Relaxed structures from a DFT study of an O vacancy holding one H in amorphous In-Ga oxide (In:Ga = 1:2)

They can include metastable forms and reference structures, such as a clean host or a free molecule. Learned potentials proposed many of the starting structures, and made any amorphous part.

A periodic cell (Ga48HIn24O107, charge +1), relaxed in r2SCAN:
180
Lattice="13.1812 0 0 0 13.1812 0 0 0 13.1812" pbc="T T T"
O 5.914 10.722 0.087
Ga 8.104 0.677 0.233
In 1.304 8.637 0.176
O 8.107 8.745 0.236
In 3.725 10.804 0.207
O 1.6 1.915 0.478
O 2.844 4.507 0.471
O 7.955 5.398 0.647
Ga 4.753 0.547 1.032
In 7.061 3.542 1.02
In 11.896 6.548 0.985
O 5.316 7.357 0.976
Ga 9.766 8.885 0.962
O 8.697 2.148 1.143
O 3.14 12.698 1.071
O 8.307 12.342 1.346
O 1.728 10.463 1.373
Ga 10.918 12.07 1.399
In 7.317 7.22 1.586
Ga 1.031 12.158 1.623
O 4.425 2.23 1.705
Ga 6.716 11.203 1.671
In 10.855 1.582 1.778
O 9.423 7.456 2.113
O 2.185 8.006 2.104
O 10.247 10.292 2.082
O 12.533 11.425 2.137
O 12.674 2.784 2.216
Ga 2.342 4.889 2.183
O 12.538 8.105 2.209
H 8.435 12.705 2.237
Ga 1.231 2.078 2.261
O 0.578 5.577 2.343
O 4.238 10.088 2.295
O 5.601 12.58 2.34
O 11.032 5.222 2.476
O 7.503 10.036 2.74
In 4.313 7.75 2.79
O 1.118 0.358 2.898
O 6.43 3.581 2.987
Ga 12.147 9.806 2.973
Ga 12.526 4.375 3.133
Ga 2.353 9.863 3.113
O 2.272 3.288 3.191
Ga 0.824 7.456 3.245
O 3.486 5.81 3.263
O 6.27 7.426 3.421
Ga 9.909 6.279 3.478
Ga 4.533 11.512 3.469
In 4.509 2.779 3.66
Ga 9.065 10.21 3.703
O 10.607 1.699 3.896
O 0.645 9.471 3.923
O 2.768 11.617 4.007
O 8.287 5.753 4.165
O 7.829 1.196 4.276
In 7.848 3.577 4.412
O 3.391 8.869 4.38
O 11.126 9.914 4.521
Ga 9.476 0.474 4.649
Ga 1.634 12.972 4.598
O 8.795 8.627 4.706
O 9.018 11.825 4.661
O 10.923 6.918 4.833
Ga 7.465 7.344 4.754
O 5.789 11.538 4.805
O 4.921 1.019 4.879
O 1.104 6.663 4.863
Ga 6.54 0.106 4.963
O 12.378 4.279 4.963
O 4.425 4.019 5.284
In 2.874 5.469 5.265
Ga 11.262 2.809 5.447
O 0.224 12.152 5.399
O 9.571 3.609 5.484
O 2.318 1.095 5.698
O 12.71 1.635 5.66
Ga 10.473 8.536 5.711
In 12.533 6.217 5.929
In 13.077 10.13 5.882
Ga 3.181 8.732 6.166
O 10.266 0.292 6.351
O 7.157 3.453 6.387
O 3.766 6.978 6.426
Ga 12.166 13.1 6.404
O 6.89 7.574 6.521
O 12.187 8.375 6.526
Ga 3.926 0.828 6.555
O 1.864 4.374 6.719
O 7.156 12.813 6.718
Ga 5.392 3.661 6.794
O 1.709 9.576 6.832
In 5.64 11.114 6.828
In 1.013 2.451 6.856
In 9.209 11.641 6.937
O 9.517 9.556 7.03
O 11.691 11.322 7.176
Ga 8.907 3.425 7.262
O 4.571 9.387 7.253
O 10.854 2.956 7.436
Ga 5.362 6.842 7.355
O 4.949 2.035 7.494
O 4.268 12.476 7.512
Ga 8.024 8.701 7.646
O 5.16 5.073 7.908
O 0.029 6.362 7.881
O 10.476 7.037 7.868
O 7.28 10.429 8.046
O 12.284 0.679 8.102
O 8.692 1.775 8.143
In 6.725 1.121 8.268
Ga 1.241 5.079 8.337
Ga 10.39 1.028 8.406
O 2.072 1.529 8.434
Ga 12.096 7.816 8.406
O 0.224 3.529 8.605
O 8.552 4.655 8.642
Ga 1.488 9.89 8.676
O 12.876 9.534 8.889
O 1.773 11.704 8.925
O 9.886 12.381 8.949
Ga 11.643 3.499 8.998
Ga 11.651 10.993 9.01
O 5.304 7.421 9.121
O 8.114 7.624 9.054
Ga 4.367 9.001 9.136
Ga 9.565 6.192 9.201
In 0.63 0.196 9.37
O 2.34 5.603 9.633
O 2.66 8.916 9.595
Ga 6.82 11.206 9.715
In 3.68 12.133 9.669
O 6.541 2.599 9.805
O 10.966 4.954 9.812
O 5.093 10.562 9.835
In 4.422 5.231 9.915
O 6.663 12.986 9.868
O 4.186 0.919 9.966
O 10.965 2.023 10.009
Ga 2.821 2.127 10.033
Ga 7.613 4.007 10.129
O 11.94 7.534 10.297
Ga 7.025 7.05 10.397
O 10.649 10.11 10.355
O 12.41 12.152 10.366
O 6.41 5.333 10.561
O 3.423 3.558 11.018
O 8.813 6.39 11.007
O 1.394 1.261 11.064
O 7.918 10.701 11.092
In 9.691 11.882 11.052
In 12.209 5.755 11.239
In 5.727 1.412 11.29
Ga 11.649 8.949 11.401
O 0.361 4.204 11.495
O 6.115 8.245 11.517
Ga 10.007 2.187 11.575
O 8.772 3.588 11.598
O 3.9 6.267 11.675
O 3.04 11.938 11.694
O 9.055 0.579 11.833
In 2.066 5.359 11.817
O 0.014 9.774 12.093
Ga 12.737 11.554 12.087
Ga 7.027 9.643 12.289
In 0.081 2.391 12.378
Ga 9.151 5.289 12.424
Ga 4.598 7.662 12.521
Ga 2.34 0.287 12.57
O 3.929 1.333 12.558
O 5.766 3.299 12.652
O 0.492 6.749 12.731
O 3.27 8.913 12.675
O 10.936 5.311 12.819
O 10.97 11.6 12.763
O 11.307 2.151 12.881
O 11.008 8.239 12.989
O 6.336 0.503 13.087
Ga 3.969 3.127 13.12
O 0.56 12.723 13.08

A periodic cell (Ga48HIn24O107, charge +1), relaxed in HSE06:
180
Lattice="13.1812 0 0 0 13.1812 0 0 0 13.1812" pbc="T T T"
O 5.913 10.72 0.074
Ga 8.096 0.679 0.213
In 1.331 8.643 0.159
In 3.729 10.817 0.207
O 8.095 8.754 0.253
O 1.566 1.897 0.493
O 2.85 4.503 0.473
O 7.955 5.393 0.639
Ga 4.751 0.557 1.031
In 7.08 3.541 1.031
In 11.925 6.562 0.973
O 5.304 7.347 0.972
Ga 9.756 8.877 0.977
O 8.694 2.141 1.127
O 3.151 12.705 1.062
O 8.295 12.357 1.335
O 1.736 10.467 1.372
Ga 10.911 12.051 1.395
In 7.304 7.207 1.565
Ga 6.706 11.223 1.65
Ga 1.018 12.15 1.625
O 4.445 2.236 1.716
In 10.854 1.563 1.783
O 9.386 7.459 2.119
O 2.186 8.01 2.09
O 10.226 10.291 2.095
O 12.523 11.408 2.126
O 12.66 2.777 2.234
Ga 2.342 4.874 2.188
O 12.522 8.089 2.243
H 8.42 12.728 2.219
Ga 1.213 2.064 2.274
O 0.587 5.566 2.341
O 4.238 10.094 2.29
O 5.592 12.583 2.33
O 11.048 5.264 2.468
In 4.314 7.739 2.788
O 7.469 10.079 2.75
O 1.121 0.34 2.909
O 6.45 3.576 2.99
Ga 12.161 9.8 2.983
Ga 12.518 4.382 3.123
Ga 2.364 9.865 3.104
O 2.278 3.269 3.176
Ga 0.837 7.456 3.236
O 3.471 5.812 3.269
O 6.277 7.42 3.401
Ga 9.914 6.3 3.475
Ga 4.54 11.51 3.465
In 4.529 2.777 3.663
Ga 9.027 10.23 3.693
O 10.626 1.676 3.9
O 0.663 9.473 3.917
O 2.779 11.616 4.006
O 8.3 5.764 4.174
O 7.836 1.187 4.29
In 7.847 3.612 4.423
O 3.395 8.86 4.364
O 11.169 9.918 4.536
Ga 1.642 12.959 4.612
Ga 9.481 0.476 4.661
Ga 7.471 7.358 4.737
O 8.801 8.643 4.683
O 9.047 11.82 4.675
O 1.1 6.653 4.848
O 5.778 11.555 4.814
O 4.937 1.03 4.88
O 12.353 4.293 4.95
O 10.898 6.918 4.86
Ga 6.55 0.108 4.979
O 4.414 4.007 5.283
In 2.877 5.471 5.27
Ga 11.269 2.807 5.448
O 0.233 12.153 5.428
O 9.564 3.571 5.48
O 2.329 1.075 5.722
O 12.721 1.646 5.696
Ga 10.475 8.556 5.703
In 12.533 6.234 5.909
In 13.072 10.127 5.876
Ga 3.18 8.741 6.15
O 10.28 0.283 6.356
O 7.157 3.514 6.381
O 3.767 6.987 6.407
Ga 12.174 13.103 6.422
Ga 3.953 0.823 6.548
O 6.884 7.578 6.502
O 12.18 8.378 6.53
O 1.866 4.374 6.716
O 7.164 12.797 6.724
Ga 5.392 3.663 6.792
O 1.707 9.585 6.816
In 5.645 11.117 6.827
In 1.033 2.453 6.867
In 9.244 11.635 6.935
O 9.488 9.556 7.01
O 4.564 9.401 7.232
O 11.684 11.318 7.189
Ga 8.902 3.413 7.257
Ga 5.359 6.842 7.341
O 10.844 2.95 7.434
O 4.988 2.025 7.484
O 4.288 12.482 7.518
Ga 8.01 8.695 7.647
O 5.126 5.078 7.896
O 0.019 6.359 7.854
O 10.472 7.064 7.912
O 12.28 0.661 8.125
O 8.685 1.758 8.111
O 7.255 10.408 8.052
In 6.736 1.096 8.285
Ga 1.226 5.083 8.326
Ga 10.383 1.021 8.409
Ga 12.103 7.812 8.413
O 2.051 1.546 8.461
O 0.209 3.541 8.592
O 8.564 4.631 8.653
Ga 1.493 9.901 8.659
O 12.886 9.531 8.882
O 1.791 11.71 8.936
Ga 11.631 3.497 8.989
O 8.09 7.598 9.037
Ga 11.67 10.986 9.02
O 9.876 12.379 8.957
O 5.292 7.427 9.102
Ga 4.36 9.007 9.109
Ga 9.557 6.179 9.202
In 0.639 0.192 9.374
O 2.315 5.594 9.636
O 2.657 8.912 9.563
Ga 6.809 11.19 9.712
In 3.692 12.141 9.678
O 6.585 2.56 9.832
O 10.979 4.959 9.809
O 5.079 10.556 9.828
In 4.395 5.253 9.899
O 6.63 12.964 9.867
O 4.171 0.925 9.979
O 10.942 2.031 10.001
Ga 2.809 2.131 10.055
Ga 7.612 4.001 10.137
O 11.989 7.535 10.314
Ga 7.013 7.034 10.387
O 10.669 10.111 10.368
O 12.436 12.138 10.364
O 6.389 5.321 10.526
O 3.429 3.573 11.001
O 8.794 6.373 10.999
In 9.685 11.867 11.048
O 1.38 1.264 11.075
O 7.915 10.691 11.084
In 12.211 5.75 11.236
In 5.704 1.419 11.294
Ga 11.66 8.941 11.414
O 0.359 4.213 11.531
O 6.124 8.227 11.522
Ga 10.008 2.179 11.579
O 8.787 3.591 11.598
O 3.881 6.282 11.661
O 3.061 11.957 11.7
O 9.064 0.567 11.829
In 2.07 5.348 11.819
O 0.013 9.772 12.114
Ga 12.734 11.549 12.088
Ga 7.026 9.635 12.285
In 0.079 2.395 12.386
Ga 9.156 5.287 12.42
Ga 4.595 7.663 12.516
Ga 2.338 0.291 12.579
O 3.915 1.363 12.567
O 5.781 3.3 12.676
O 0.505 6.76 12.743
O 3.284 8.93 12.673
O 10.938 5.348 12.813
O 10.967 11.605 12.755
O 11.312 2.147 12.881
O 11.005 8.251 13.006
O 6.325 0.512 13.075
Ga 3.993 3.142 13.144
O 0.568 12.702 13.081
